Relaxed structures: Cmc21 Si2N2O(110) on R-3c Al2O3(01-12)

1 cell of Si2N2O(110) on 1 of Al2O3(01-12), with [001] along [2-1-10]; the film is strained by −2.0% and −2.1% in the plane and +1.0% along its normal. The learned potential PET-MAD placed the film on the substrate, for up to three pairs of terminations. DFT then relaxed up to 6 Å on each side of the interface, with the rest of the substrate held and the rest of the film rigid, and the same atoms of each slab alone.

The interface (20 Al, 16 N, 38 O and 16 Si atoms), relaxed in r2SCAN+rVV10:
90
Lattice="4.7491 0 0 0 5.1145 0 0 0 48" pbc="T T F"
O 3.141 1.017 6.643
O 3.983 3.575 6.645
Al 4.614 0.123 7.052
Al 2.51 2.68 7.052
O 0.93 1.597 7.558
O 1.445 4.154 7.558
Al 2.357 0.474 8.333
Al 0.019 3.032 8.334
O 3.11 2.291 8.782
O 4.014 4.849 8.783
O 1.638 0.562 10.059
O 0.736 3.118 10.06
Al 2.376 2.348 10.445
Al 4.748 4.905 10.446
O 3.829 1.233 11.153
O 3.295 3.791 11.153
Al 2.375 0.119 11.861
Al 0 2.676 11.861
O 1.647 1.909 12.216
O 0.727 4.466 12.216
O 3.102 0.206 13.561
O 4.022 2.763 13.561
Al 2.375 1.996 13.917
Al 0 4.553 13.917
O 0.92 0.881 14.625
O 1.454 3.438 14.625
Al 0 2.323 15.333
Al 2.375 4.881 15.333
O 3.102 1.556 15.688
O 4.022 4.114 15.688
O 0.727 2.411 17.033
O 1.647 4.968 17.033
Al 2.375 1.643 17.389
Al 0 4.201 17.389
O 3.829 0.527 18.087
O 3.295 3.086 18.1
Al 4.745 1.968 18.811
Al 2.377 4.529 18.799
O 1.645 1.204 19.158
O 0.736 3.759 19.18
O 4.037 2.014 20.497
O 3.12 4.642 20.493
Al 2.375 1.299 20.837
Al 0.018 3.844 20.899
O 0.968 0.162 21.631
O 1.487 2.726 21.611
Al 2.476 4.143 22.202
Al 0.019 1.701 22.381
O 4.013 3.374 22.544
O 3.078 0.861 22.695
N 0.718 1.414 24.091
Si 2.315 0.98 24.19
O 2.492 4.491 24.529
N 3.065 2.004 25.312
Si 4.747 1.837 25.553
Si 2.315 3.466 25.809
N 0.663 3.296 26.135
O 0.286 0.762 26.74
Si 4.706 4.381 27.242
N 3.028 4.046 27.263
Si 2.326 3.829 28.828
N 0.656 4.174 28.793
O 2.633 2.324 29.342
N 3.038 4.889 29.976
Si 4.702 4.684 30.271
Si 2.329 1.239 30.505
N 0.665 1.033 30.802
O 0.258 3.6 31.434
Si 4.702 2.096 31.945
N 3.034 1.745 31.994
Si 2.328 1.543 33.545
N 0.659 1.896 33.497
O 2.633 0.04 34.056
N 3.038 2.606 34.691
Si 4.702 2.4 34.985
Si 2.329 4.07 35.219
N 0.665 3.863 35.516
O 0.258 1.316 36.148
N 3.032 4.58 36.704
Si 4.699 4.925 36.656
Si 2.327 4.328 38.249
N 0.655 4.695 38.206
O 2.606 2.793 38.682
N 3.03 0.267 39.416
Si 4.702 0.111 39.678
Si 2.355 1.774 39.957
N 0.667 1.58 40.164
O 0.368 4.172 40.88
Si 4.508 2.703 40.99
N 2.996 2.357 41.385

The strained slab of Cmc21 Si2N2O(110) alone (16 N, 8 O and 16 Si atoms), relaxed in r2SCAN+rVV10:
40
Lattice="4.7491 0 0 0 5.1145 0 0 0 30.72" pbc="T T F"
N 0.624 1.292 6.714
Si 2.134 0.941 7.103
O 2.744 4.589 7.217
N 3.04 2.072 7.92
Si 4.727 1.876 8.137
Si 2.326 3.538 8.419
N 0.655 3.384 8.681
O 0.214 0.86 9.417
N 3.025 4.063 9.894
Si 4.699 4.436 9.85
Si 2.321 3.834 11.449
N 0.652 4.184 11.398
O 2.63 2.33 11.957
N 3.034 4.895 12.591
Si 4.698 4.69 12.885
Si 2.325 1.245 13.12
N 0.661 1.038 13.416
O 0.254 3.606 14.048
N 3.03 1.75 14.608
Si 4.698 2.102 14.56
N 0.655 1.901 16.111
Si 2.324 1.549 16.159
O 2.63 0.046 16.671
N 3.034 2.611 17.305
Si 4.698 2.406 17.599
Si 2.325 4.076 17.834
N 0.661 3.869 18.131
O 0.254 1.322 18.762
N 3.028 4.585 19.318
Si 4.696 4.931 19.27
N 0.651 4.7 20.82
Si 2.323 4.334 20.863
O 2.602 2.798 21.296
N 3.026 0.272 22.03
Si 4.698 0.116 22.292
Si 2.351 1.779 22.571
N 0.663 1.585 22.779
O 0.364 4.178 23.494
Si 4.504 2.709 23.604
N 2.992 2.363 23.999
